Relaxed surfaces of LuBiO4 (I-4m2)

Miller indices refer to the conventional cell with roughly a = 4.2 Å, c = 10.8 Å. A slab's termination, or an adsorbate's site, needn't be the most stable one. Unless it was free, the lattice is the bulk crystal's, which may come from another functional.

A (100) slab (5 Bi, 5 Lu and 20 O atoms), relaxed in r2SCAN+rVV10:
30
Lattice="4.1166 0 0 0 11.0766 0 0 0 23.4732" pbc="T T F"
O 0 2.203 7.415
O 2.058 0.634 7.46
O 2.058 4.699 7.49
Bi 2.058 2.732 7.695
O 0 8.849 7.669
Lu 0 10.951 7.714
Lu 2.058 5.555 9.597
O 0 6.22 9.61
Bi 0 8.344 9.644
O 2.058 3.218 9.677
O 0 10.545 9.717
O 2.058 7.823 9.761
Lu 0 0.088 11.737
O 2.058 0.771 11.737
O 0 2.381 11.737
Bi 2.058 2.827 11.737
O 2.058 4.895 11.737
O 0 8.872 11.737
O 2.058 7.823 13.712
O 2.058 3.218 13.796
Bi 0 8.344 13.829
O 0 10.545 13.756
Lu 2.058 5.555 13.876
O 0 6.22 13.863
Bi 2.058 2.732 15.778
O 0 8.849 15.805
Lu 0 10.951 15.759
O 2.058 0.634 16.013
O 2.058 4.699 15.983
O 0 2.203 16.059

A (100) slab (8 Bi, 8 Lu and 32 O atoms), relaxed in r2SCAN+rVV10 with the first 24 atoms held:
48
Lattice="4.1166 0 0 0 11.0766 0 0 0 29.6481" pbc="T T F"
Lu 0 0 11.737
O 2.058 0.686 11.737
O 0 2.285 11.737
Bi 2.058 2.769 11.737
O 2.058 4.852 11.737
O 0 8.791 11.737
O 2.058 3.253 13.795
Lu 2.058 5.538 13.795
O 0 6.225 13.795
O 2.058 7.824 13.795
Bi 0 8.307 13.795
O 0 10.39 13.795
Lu 0 0 15.853
O 2.058 0.686 15.853
O 0 2.285 15.853
Bi 2.058 2.769 15.853
O 2.058 4.852 15.853
O 0 8.791 15.853
O 2.058 3.253 17.911
Lu 2.058 5.538 17.911
O 0 6.225 17.911
O 2.058 7.824 17.911
Bi 0 8.307 17.911
O 0 10.39 17.911
O 0 2.147 7.413
O 2.058 0.578 7.465
O 2.058 4.643 7.49
Bi 2.058 2.677 7.696
O 0 8.796 7.664
Lu 0 10.898 7.716
Lu 2.058 5.497 9.597
O 0 6.162 9.604
Bi 0 8.283 9.637
O 2.058 3.165 9.678
O 0 10.483 9.719
O 2.058 7.767 9.764
O 0 2.229 19.884
O 2.058 4.945 19.929
O 2.058 0.624 20.045
Bi 2.058 2.745 20.012
O 0 8.703 19.97
Lu 0 11.035 20.051
Lu 2.058 5.36 21.932
O 2.058 3.257 21.984
Bi 0 8.215 21.952
O 0 6.116 22.183
O 2.058 7.685 22.235
O 0 10.181 22.158
